Relaxed structures from a DFT study of SiH2(NEt2)2 adsorbed on fluorinated wurtzite ZnO(10-10), with 11.9 F per nm²

They can include metastable forms and reference structures, such as a clean host or a free molecule. Learned potentials proposed many of the starting structures, and made any amorphous part.

A slab (C8F48H22N2O72SiZn96), relaxed in r2SCAN+rVV10 with the first 108 atoms held:
249
Lattice="13.9097 0 0 -5.8234 14.46 0 0 0 37" pbc="T T F"
F 13.657 0.016 5
F 5.731 2.426 5
F 11.716 4.836 5
F 3.79 7.246 5
F 9.775 9.656 5
F 1.849 12.066 5
F 2.727 1.533 5.566
F 8.711 3.943 5.566
F 0.785 6.353 5.566
F 6.77 8.763 5.566
F -1.156 11.173 5.566
F 4.829 13.583 5.566
Zn 1.245 0.408 6.164
Zn 7.229 2.818 6.164
Zn -0.696 5.228 6.164
Zn 5.288 7.638 6.164
Zn -2.637 10.048 6.164
Zn 3.347 12.458 6.164
Zn 4.421 1.987 6.353
Zn 10.405 4.397 6.353
Zn 2.48 6.807 6.353
Zn 8.464 9.217 6.353
Zn 0.539 11.627 6.353
Zn 6.523 14.037 6.353
O 8.132 1.248 6.753
O 0.207 3.658 6.753
O 6.191 6.068 6.753
O -1.734 8.478 6.753
O 4.25 10.888 6.753
O -3.675 13.298 6.753
F 5.126 0.111 6.923
F 11.11 2.521 6.923
F 3.185 4.931 6.923
F 9.169 7.341 6.923
F 1.244 9.751 6.923
F 7.228 12.161 6.923
Zn 7.046 0.009 7.645
O 13.606 0.582 7.563
Zn -0.88 2.418 7.645
O 5.681 2.992 7.563
Zn 5.105 4.829 7.645
O 11.665 5.402 7.563
Zn -2.821 7.239 7.645
O 3.74 7.812 7.563
Zn 3.163 9.649 7.645
O 9.724 10.222 7.563
Zn -4.762 12.059 7.645
O 1.798 12.632 7.563
Zn 9.713 1.339 7.679
Zn 1.788 3.749 7.679
Zn 7.772 6.159 7.679
Zn -0.153 8.569 7.679
Zn 5.831 10.979 7.679
Zn -2.094 13.389 7.679
F 2.922 2.118 7.988
F 8.906 4.528 7.988
F 0.981 6.938 7.988
F 6.965 9.348 7.988
F -0.961 11.758 7.988
F 5.024 14.168 7.988
Zn 13.888 0.024 9.412
Zn 5.962 2.434 9.412
Zn 11.947 4.844 9.412
Zn 4.021 7.254 9.412
Zn 10.005 9.664 9.412
Zn 2.08 12.074 9.412
O 6.696 0.603 9.505
O 12.681 3.013 9.505
O 4.755 5.423 9.505
O 10.739 7.833 9.505
O 2.814 10.243 9.505
O 8.798 12.653 9.505
O 9.691 1.833 9.573
O 1.766 4.242 9.573
O 7.75 6.652 9.573
O -0.175 9.062 9.573
O 5.809 11.473 9.573
O -2.116 13.883 9.573
Zn 3 1.22 9.766
Zn 8.985 3.63 9.766
Zn 1.059 6.04 9.766
Zn 7.043 8.45 9.766
Zn -0.882 10.86 9.766
Zn 5.102 13.27 9.766
Zn 8.406 0.615 10.447
Zn 11.454 1.827 10.44
Zn 0.481 3.025 10.447
Zn 3.529 4.237 10.44
Zn 6.465 5.435 10.447
Zn 9.513 6.647 10.44
Zn -1.46 7.845 10.447
Zn 1.588 9.057 10.44
Zn 4.524 10.255 10.447
Zn 7.572 11.467 10.44
Zn -3.401 12.665 10.447
Zn -0.353 13.877 10.44
O 12.227 0.025 10.519
O 1.209 1.193 10.48
O 4.302 2.435 10.519
O 7.193 3.603 10.48
O 10.286 4.845 10.519
O -0.732 6.013 10.48
O 2.361 7.255 10.519
O 5.252 8.423 10.48
O 8.345 9.665 10.519
O -2.673 10.833 10.48
O 0.42 12.075 10.519
O 3.311 13.243 10.48
O 5.261 0.005 12.311
Zn 1.411 0.594 12.345
O 8.15 1.171 12.342
O 11.247 2.43 12.307
Zn 7.396 2.996 12.338
O 0.226 3.593 12.34
O 3.325 4.831 12.309
Zn -0.511 5.425 12.347
O 9.358 7.241 12.318
Zn 5.479 7.83 12.346
O -1.702 8.411 12.346
O 1.423 9.651 12.3
O 4.297 10.827 12.336
O 7.392 12.067 12.315
Zn 3.539 12.648 12.344
O -3.657 13.229 12.344
Zn 4.505 1.815 12.369
Zn 10.501 4.251 12.386
O 6.227 5.999 12.352
Zn 2.587 6.652 12.382
Zn 8.588 9.05 12.376
Zn -2.455 10.237 12.35
Zn 0.653 11.456 12.369
Zn 6.633 13.878 12.375
Zn 9.949 1.21 13.048
Zn 8.036 6.03 13.039
Zn 0.099 8.442 13.029
Zn 2.017 3.624 13.056
Zn 6.088 10.852 13.058
Zn -1.862 13.245 13.061
O 2.719 1.814 13.209
O 8.695 4.211 13.196
O 0.798 6.638 13.22
O 6.79 9.046 13.2
O -1.135 11.452 13.196
O 4.842 13.867 13.208
O 13.642 0.623 13.333
O 5.714 2.997 13.321
O -2.184 5.424 13.327
O 3.806 7.82 13.342
O 1.86 12.636 13.329
Zn 12.894 2.451 13.427
Zn 4.984 4.827 13.409
Zn 3.077 9.653 13.407
O 9.788 10.219 13.359
Zn 9.047 12.045 13.432
Zn 1.103 14.451 13.402
Zn -2.907 7.254 13.48
F 9.834 2.078 14.836
F 1.87 4.507 14.842
F 8.033 6.997 14.794
F 0.105 9.376 14.775
F 5.98 11.739 14.845
F -2.008 14.115 14.853
Zn 2.713 1.322 15.096
Zn 8.667 3.717 15.091
Zn 0.773 6.208 15.125
Zn 6.832 8.565 15.098
Zn -1.074 10.936 15.089
Zn 4.86 13.397 15.104
Zn 0.069 0.033 15.186
Zn 6.017 2.337 15.152
Zn -1.886 4.872 15.208
Zn 4.18 7.214 15.197
Zn -3.742 9.591 15.219
O 2.866 10.256 15.25
Zn 2.218 12.075 15.189
O 6.619 0.514 15.255
O 12.59 3.022 15.272
O 4.658 5.35 15.262
O 8.757 12.664 15.267
O -3.113 7.78 15.364
F 10.044 4.987 15.679
F 8.213 9.783 15.842
F 12.061 0.128 15.89
F 4.102 2.5 15.868
F 2.244 7.311 15.878
F 0.299 12.119 15.908
O -2.671 10.926 15.99
O 1.159 1.274 16.075
O 7.14 3.508 16.085
O -0.787 6.11 16.094
O 5.27 8.475 16.053
O 3.298 13.329 16.067
Zn 3.349 4.367 16.437
Zn 1.651 9.237 16.427
Zn 11.337 2.003 16.47
Zn 9.348 6.8 16.464
Zn 7.546 11.63 16.471
Zn -0.422 13.985 16.481
Zn 8.193 0.432 16.647
Zn 0.227 2.836 16.647
Zn 4.414 10.074 16.626
Zn -3.568 12.488 16.587
Zn 6.157 5.04 16.655
Zn -1.651 7.623 16.881
F 7.573 6.202 17.139
F -0.008 8.812 17.189
F 9.66 1.552 17.281
F 1.668 3.981 17.286
F 5.872 11.186 17.29
F -2.094 13.551 17.303
H 9.607 7.834 17.736
F 12.654 2.423 17.831
F 4.654 4.707 17.829
F 2.948 9.651 17.821
F 8.907 11.992 17.814
F 0.892 14.456 17.827
F 10.351 5.699 18.169
H 7.85 8.557 18.202
H -3.406 9.705 18.299
H -0.028 6.285 18.404
H -1.683 10.037 18.4
N -2.226 8.034 18.794
C -2.505 9.509 18.887
Si 10.166 7.035 19.165
H 6.685 7.891 19.317
C 7.646 8.417 19.265
C -0.475 6.324 19.4
H -1.212 5.524 19.471
H 6.678 10.327 19.529
H -0.322 8.462 19.57
C -1.077 7.684 19.696
N 8.685 7.571 19.849
H 8.425 10.381 19.755
C 7.532 9.781 19.934
H 0.316 6.116 20.122
H 6.624 5.792 20.166
H -3.03 11.073 20.242
C -2.694 10.036 20.301
H 8.132 4.893 20.363
H 10.678 6.339 20.376
H -1.424 7.716 20.731
C 7.474 5.629 20.832
H -3.453 9.471 20.844
H -1.766 10.022 20.871
H 7.391 9.692 21.013
C 8.232 6.924 21.093
H 7.599 7.631 21.638
H 9.096 6.724 21.729
H 7.095 5.205 21.764

A slab (C8F48H22N2O72SiZn96), relaxed in r2SCAN+rVV10 with the first 108 atoms held:
249
Lattice="13.9097 0 0 -5.8234 14.46 0 0 0 37" pbc="T T F"
F 13.657 0.016 5
F 5.731 2.426 5
F 11.716 4.836 5
F 3.79 7.246 5
F 9.775 9.656 5
F 1.849 12.066 5
F 2.727 1.533 5.566
F 8.711 3.943 5.566
F 0.785 6.353 5.566
F 6.77 8.763 5.566
F -1.156 11.173 5.566
F 4.829 13.583 5.566
Zn 1.245 0.408 6.164
Zn 7.229 2.818 6.164
Zn -0.696 5.228 6.164
Zn 5.288 7.638 6.164
Zn -2.637 10.048 6.164
Zn 3.347 12.458 6.164
Zn 4.421 1.987 6.353
Zn 10.405 4.397 6.353
Zn 2.48 6.807 6.353
Zn 8.464 9.217 6.353
Zn 0.539 11.627 6.353
Zn 6.523 14.037 6.353
O 8.132 1.248 6.753
O 0.207 3.658 6.753
O 6.191 6.068 6.753
O -1.734 8.478 6.753
O 4.25 10.888 6.753
O -3.675 13.298 6.753
F 5.126 0.111 6.923
F 11.11 2.521 6.923
F 3.185 4.931 6.923
F 9.169 7.341 6.923
F 1.244 9.751 6.923
F 7.228 12.161 6.923
Zn 7.046 0.009 7.645
O 13.606 0.582 7.563
Zn -0.88 2.418 7.645
O 5.681 2.992 7.563
Zn 5.105 4.829 7.645
O 11.665 5.402 7.563
Zn -2.821 7.239 7.645
O 3.74 7.812 7.563
Zn 3.163 9.649 7.645
O 9.724 10.222 7.563
Zn -4.762 12.059 7.645
O 1.798 12.632 7.563
Zn 9.713 1.339 7.679
Zn 1.788 3.749 7.679
Zn 7.772 6.159 7.679
Zn -0.153 8.569 7.679
Zn 5.831 10.979 7.679
Zn -2.094 13.389 7.679
F 2.922 2.118 7.988
F 8.906 4.528 7.988
F 0.981 6.938 7.988
F 6.965 9.348 7.988
F -0.961 11.758 7.988
F 5.024 14.168 7.988
Zn 13.888 0.024 9.412
Zn 5.962 2.434 9.412
Zn 11.947 4.844 9.412
Zn 4.021 7.254 9.412
Zn 10.005 9.664 9.412
Zn 2.08 12.074 9.412
O 6.696 0.603 9.505
O 12.681 3.013 9.505
O 4.755 5.423 9.505
O 10.739 7.833 9.505
O 2.814 10.243 9.505
O 8.798 12.653 9.505
O 9.691 1.833 9.573
O 1.766 4.242 9.573
O 7.75 6.652 9.573
O -0.175 9.062 9.573
O 5.809 11.473 9.573
O -2.116 13.883 9.573
Zn 3 1.22 9.766
Zn 8.985 3.63 9.766
Zn 1.059 6.04 9.766
Zn 7.043 8.45 9.766
Zn -0.882 10.86 9.766
Zn 5.102 13.27 9.766
Zn 8.406 0.615 10.447
Zn 11.454 1.827 10.44
Zn 0.481 3.025 10.447
Zn 3.529 4.237 10.44
Zn 6.465 5.435 10.447
Zn 9.513 6.647 10.44
Zn -1.46 7.845 10.447
Zn 1.588 9.057 10.44
Zn 4.524 10.255 10.447
Zn 7.572 11.467 10.44
Zn -3.401 12.665 10.447
Zn -0.353 13.877 10.44
O 12.227 0.025 10.519
O 1.209 1.193 10.48
O 4.302 2.435 10.519
O 7.193 3.603 10.48
O 10.286 4.845 10.519
O -0.732 6.013 10.48
O 2.361 7.255 10.519
O 5.252 8.423 10.48
O 8.345 9.665 10.519
O -2.673 10.833 10.48
O 0.42 12.075 10.519
O 3.311 13.243 10.48
O 5.274 0.008 12.314
Zn 1.425 0.595 12.342
O 8.16 1.177 12.346
O 11.265 2.42 12.313
Zn 7.41 3.005 12.342
O 0.236 3.587 12.348
O 3.338 4.828 12.315
Zn -0.511 5.415 12.343
O 6.218 5.997 12.348
O 9.323 7.239 12.313
Zn 5.471 7.827 12.344
O -1.705 8.41 12.347
O 1.4 9.649 12.311
Zn -2.455 10.239 12.344
O 4.28 10.818 12.346
O 7.382 12.06 12.314
Zn 3.532 12.645 12.342
O -3.648 13.228 12.348
Zn 4.527 1.825 12.371
Zn 10.518 4.236 12.373
Zn 2.591 6.644 12.371
Zn 8.57 9.054 12.372
Zn 0.647 11.463 12.371
Zn 6.632 13.876 12.372
Zn 9.96 1.2 13.042
Zn 8.018 6.018 13.042
Zn 0.095 8.428 13.04
Zn 2.032 3.613 13.052
Zn 6.077 10.845 13.051
Zn -1.853 13.254 13.056
O 2.738 1.806 13.214
O 8.726 4.215 13.208
O 0.802 6.625 13.216
O 6.782 9.039 13.217
O -1.141 11.45 13.214
O 4.843 13.855 13.214
O 13.661 0.592 13.344
O 5.733 3.002 13.338
O 11.725 5.413 13.343
O 3.795 7.821 13.343
O 9.777 10.234 13.337
O 1.854 12.64 13.337
Zn 6.934 0.005 13.411
Zn 12.918 2.419 13.423
Zn 4.992 4.829 13.422
Zn 10.98 7.239 13.416
Zn 3.054 9.648 13.415
Zn 9.036 12.061 13.422
F 9.876 2.065 14.84
F 7.93 6.906 14.834
F 0.027 9.318 14.828
F 5.989 11.723 14.846
F 1.946 4.489 14.85
F -1.949 14.121 14.859
Zn 2.75 1.32 15.099
Zn 8.744 3.712 15.092
Zn 0.822 6.145 15.105
Zn 6.795 8.555 15.106
Zn -1.115 10.956 15.1
Zn 4.862 13.376 15.105
Zn 6.077 2.389 15.183
Zn -1.833 4.819 15.197
Zn 4.143 7.22 15.192
Zn -3.787 9.631 15.184
Zn 2.206 12.049 15.186
Zn -5.724 14.451 15.194
O 6.651 0.55 15.267
O 12.642 2.977 15.278
O 4.709 5.379 15.28
O 10.697 7.793 15.272
O 2.779 10.208 15.27
O 8.761 12.612 15.282
F 12.082 0.085 15.896
F 4.149 2.486 15.889
F 10.14 4.887 15.872
F 2.213 7.321 15.908
F 8.198 9.72 15.895
F 0.282 12.118 15.908
O 1.201 1.225 16.084
O 7.19 3.614 16.066
O -0.732 6.058 16.083
O 5.239 8.457 16.079
O -2.676 10.862 16.064
O 3.304 13.281 16.077
Zn 9.416 6.753 16.428
Zn 11.38 1.96 16.471
Zn 3.449 4.354 16.47
Zn 1.504 9.198 16.45
Zn 7.502 11.595 16.474
Zn -0.424 13.998 16.465
Zn 8.214 0.399 16.637
Zn 6.272 5.18 16.639
Zn -1.67 7.619 16.65
Zn 4.332 10.038 16.633
Zn -3.592 12.428 16.65
Zn 0.282 2.793 16.652
F 9.693 1.508 17.274
F 1.753 3.924 17.287
F 7.737 6.309 17.26
F -0.206 8.779 17.251
F 5.814 11.139 17.277
F -2.086 13.502 17.299
F 12.701 2.378 17.832
F 4.796 4.722 17.82
F 10.745 7.095 17.794
F 2.83 9.631 17.819
F 8.833 11.997 17.833
F 0.897 14.449 17.819
H 0.924 6.729 18.446
H -2.356 10.106 18.46
H -0.369 11.203 18.721
H -0.25 4.926 18.947
H 3.283 6.083 19.016
H -1.705 5.923 19.112
H 1.84 8.037 19.182
H 1.152 10.53 19.289
C 1.394 7.06 19.384
H -2.682 8.648 19.414
C -2.738 9.737 19.416
H -3.788 10.029 19.491
C 0.224 11.001 19.623
C -0.999 5.29 19.652
H 1.076 12.988 19.674
C 2.497 6.082 19.773
H 2.123 5.06 19.859
H -1.54 4.42 20.028
C 0.553 12.305 20.344
N 0.385 7.232 20.418
N -0.505 10.067 20.478
C -1.935 10.307 20.582
H -2.101 11.388 20.649
H 2.946 6.37 20.726
H -0.353 12.807 20.688
C -0.362 6.043 20.811
Si 0.291 8.746 21.246
H 1.184 12.105 21.21
H 0.303 5.36 21.359
H 1.687 9.209 21.435
H -1.133 6.354 21.52
H -2.294 9.873 21.52
H -0.46 8.466 22.492

A slab (C8F48H22N2O72SiZn96), relaxed in r2SCAN+rVV10 with the first 108 atoms held:
249
Lattice="13.9097 0 0 -5.8234 14.46 0 0 0 37" pbc="T T F"
F 13.657 0.016 5
F 5.731 2.426 5
F 11.716 4.836 5
F 3.79 7.246 5
F 9.775 9.656 5
F 1.849 12.066 5
F 2.727 1.533 5.566
F 8.711 3.943 5.566
F 0.785 6.353 5.566
F 6.77 8.763 5.566
F -1.156 11.173 5.566
F 4.829 13.583 5.566
Zn 1.245 0.408 6.164
Zn 7.229 2.818 6.164
Zn -0.696 5.228 6.164
Zn 5.288 7.638 6.164
Zn -2.637 10.048 6.164
Zn 3.347 12.458 6.164
Zn 4.421 1.987 6.353
Zn 10.405 4.397 6.353
Zn 2.48 6.807 6.353
Zn 8.464 9.217 6.353
Zn 0.539 11.627 6.353
Zn 6.523 14.037 6.353
O 8.132 1.248 6.753
O 0.207 3.658 6.753
O 6.191 6.068 6.753
O -1.734 8.478 6.753
O 4.25 10.888 6.753
O -3.675 13.298 6.753
F 5.126 0.111 6.923
F 11.11 2.521 6.923
F 3.185 4.931 6.923
F 9.169 7.341 6.923
F 1.244 9.751 6.923
F 7.228 12.161 6.923
Zn 7.046 0.009 7.645
O 13.606 0.582 7.563
Zn -0.88 2.418 7.645
O 5.681 2.992 7.563
Zn 5.105 4.829 7.645
O 11.665 5.402 7.563
Zn -2.821 7.239 7.645
O 3.74 7.812 7.563
Zn 3.163 9.649 7.645
O 9.724 10.222 7.563
Zn -4.762 12.059 7.645
O 1.798 12.632 7.563
Zn 9.713 1.339 7.679
Zn 1.788 3.749 7.679
Zn 7.772 6.159 7.679
Zn -0.153 8.569 7.679
Zn 5.831 10.979 7.679
Zn -2.094 13.389 7.679
F 2.922 2.118 7.988
F 8.906 4.528 7.988
F 0.981 6.938 7.988
F 6.965 9.348 7.988
F -0.961 11.758 7.988
F 5.024 14.168 7.988
Zn 13.888 0.024 9.412
Zn 5.962 2.434 9.412
Zn 11.947 4.844 9.412
Zn 4.021 7.254 9.412
Zn 10.005 9.664 9.412
Zn 2.08 12.074 9.412
O 6.696 0.603 9.505
O 12.681 3.013 9.505
O 4.755 5.423 9.505
O 10.739 7.833 9.505
O 2.814 10.243 9.505
O 8.798 12.653 9.505
O 9.691 1.833 9.573
O 1.766 4.242 9.573
O 7.75 6.652 9.573
O -0.175 9.062 9.573
O 5.809 11.473 9.573
O -2.116 13.883 9.573
Zn 3 1.22 9.766
Zn 8.985 3.63 9.766
Zn 1.059 6.04 9.766
Zn 7.043 8.45 9.766
Zn -0.882 10.86 9.766
Zn 5.102 13.27 9.766
Zn 8.406 0.615 10.447
Zn 11.454 1.827 10.44
Zn 0.481 3.025 10.447
Zn 3.529 4.237 10.44
Zn 6.465 5.435 10.447
Zn 9.513 6.647 10.44
Zn -1.46 7.845 10.447
Zn 1.588 9.057 10.44
Zn 4.524 10.255 10.447
Zn 7.572 11.467 10.44
Zn -3.401 12.665 10.447
Zn -0.353 13.877 10.44
O 12.227 0.025 10.519
O 1.209 1.193 10.48
O 4.302 2.435 10.519
O 7.193 3.603 10.48
O 10.286 4.845 10.519
O -0.732 6.013 10.48
O 2.361 7.255 10.519
O 5.252 8.423 10.48
O 8.345 9.665 10.519
O -2.673 10.833 10.48
O 0.42 12.075 10.519
O 3.311 13.243 10.48
Zn 1.419 0.586 12.325
O 11.248 2.41 12.342
Zn 7.413 3.01 12.332
O 3.346 4.834 12.327
Zn -0.515 5.415 12.332
O 9.339 7.239 12.329
Zn 5.483 7.83 12.335
O 1.418 9.638 12.331
Zn -2.446 10.217 12.33
O 7.382 12.049 12.328
Zn 3.541 12.631 12.334
O -0.554 14.457 12.344
O 8.147 1.175 12.353
Zn 4.531 1.821 12.353
O 0.218 3.579 12.359
Zn 10.512 4.236 12.361
O 6.228 5.996 12.359
Zn 2.601 6.656 12.362
O -1.691 8.394 12.364
Zn 8.588 9.057 12.363
O 4.286 10.807 12.363
Zn 0.67 11.452 12.36
O -3.664 13.218 12.352
Zn 6.646 13.869 12.364
Zn 9.96 1.161 13.013
Zn 2.021 3.633 13.018
Zn 0.113 8.412 13.039
Zn 6.086 10.82 13.048
Zn -1.858 13.197 12.987
Zn 8.024 6.039 13.051
O 2.736 1.82 13.197
O 8.724 4.219 13.227
O 0.816 6.601 13.233
O 6.807 9.019 13.239
O -1.117 11.421 13.232
O 4.861 13.831 13.236
O 13.674 0.579 13.38
Zn 12.915 2.4 13.407
O 5.733 2.985 13.361
Zn 5.006 4.829 13.397
O 11.726 5.391 13.359
Zn 10.993 7.224 13.42
O 3.815 7.807 13.365
Zn 3.071 9.636 13.429
O -4.108 10.213 13.371
Zn 9.037 12.031 13.408
O 1.864 12.632 13.373
Zn 1.124 14.448 13.373
F -2.054 14.067 14.832
F 9.596 1.89 14.883
F 1.93 4.392 14.898
F 7.947 6.841 14.907
F 0.067 9.254 14.877
F 6.011 11.649 14.893
Zn 2.693 1.37 15.04
Zn 8.707 3.768 15.088
Zn 0.825 6.123 15.101
Zn 6.836 8.536 15.113
Zn -1.086 10.869 15.086
Zn 4.925 13.309 15.106
Zn 6.044 2.415 15.185
Zn -1.841 4.789 15.184
Zn 4.182 7.199 15.187
Zn -3.745 9.575 15.194
Zn 2.261 12.019 15.2
Zn -5.701 14.444 15.21
O 6.679 0.547 15.342
O 12.635 2.924 15.304
O 4.756 5.337 15.299
O 10.742 7.736 15.31
O 2.824 10.182 15.313
O 8.762 12.589 15.285
F 10.155 4.819 15.942
F 2.257 7.241 15.936
F 12.115 0.034 15.984
F 4.152 2.369 16.021
F 8.242 9.693 15.955
F 0.293 12.102 15.961
O -0.689 5.935 16.138
O 5.304 8.379 16.133
O -2.623 10.803 16.107
O 3.329 13.315 16.072
Zn -0.52 13.916 16.129
Zn 8.483 0.619 16.171
O 1.248 1.186 16.173
O 7.213 3.53 16.153
Zn 3.473 4.344 16.423
Zn 9.471 6.719 16.486
Zn 1.564 9.127 16.48
Zn 7.526 11.561 16.491
Zn -3.595 12.359 16.546
Zn 11.497 1.927 16.56
Zn 0.325 2.834 16.576
Zn 6.304 5.16 16.631
Zn -1.613 7.527 16.665
Zn 4.381 9.959 16.663
F 9.805 1.51 17.343
F 1.83 3.861 17.343
F 7.808 6.187 17.343
F -0.121 8.64 17.307
F 5.858 11.088 17.338
F -2.054 13.5 17.291
F 4.813 4.63 17.848
F 12.848 2.355 17.898
F 10.799 7.112 17.861
F 2.878 9.562 17.862
F 8.877 12.074 17.856
F 5.849 0.457 18.135
H 3.333 0.805 18.254
H 0.942 0.483 18.386
H 6.39 2.864 18.587
H 7.947 2.1 18.956
H 2.478 2.743 19.021
H 4.208 2.885 19.199
N 3.48 0.905 19.268
C 7.186 2.789 19.328
H 7.639 3.78 19.391
C 1.022 0.438 19.474
H -3.199 13.469 19.536
Si 5.183 0.249 19.586
C 3.326 2.377 19.597
H -5.509 14.145 19.822
C 2.414 0.02 19.885
H 0.725 1.405 19.879
H -0.813 13.291 19.906
C 6.684 2.381 20.697
N 6.071 1.04 20.758
H 2.563 0.048 20.966
C 3.144 2.652 21.073
H 5.968 3.123 21.076
H 3.167 3.733 21.214
H 2.183 2.294 21.442
H 7.523 2.374 21.396
H 3.937 2.216 21.68
H 1.899 13.453 21.671
C 6.152 0.413 22.091
H -0.441 14.099 22.176
H 8.311 0.543 22.275
C 1.692 14.264 22.371
H 5.902 1.173 22.841
H 1.728 13.861 23.384
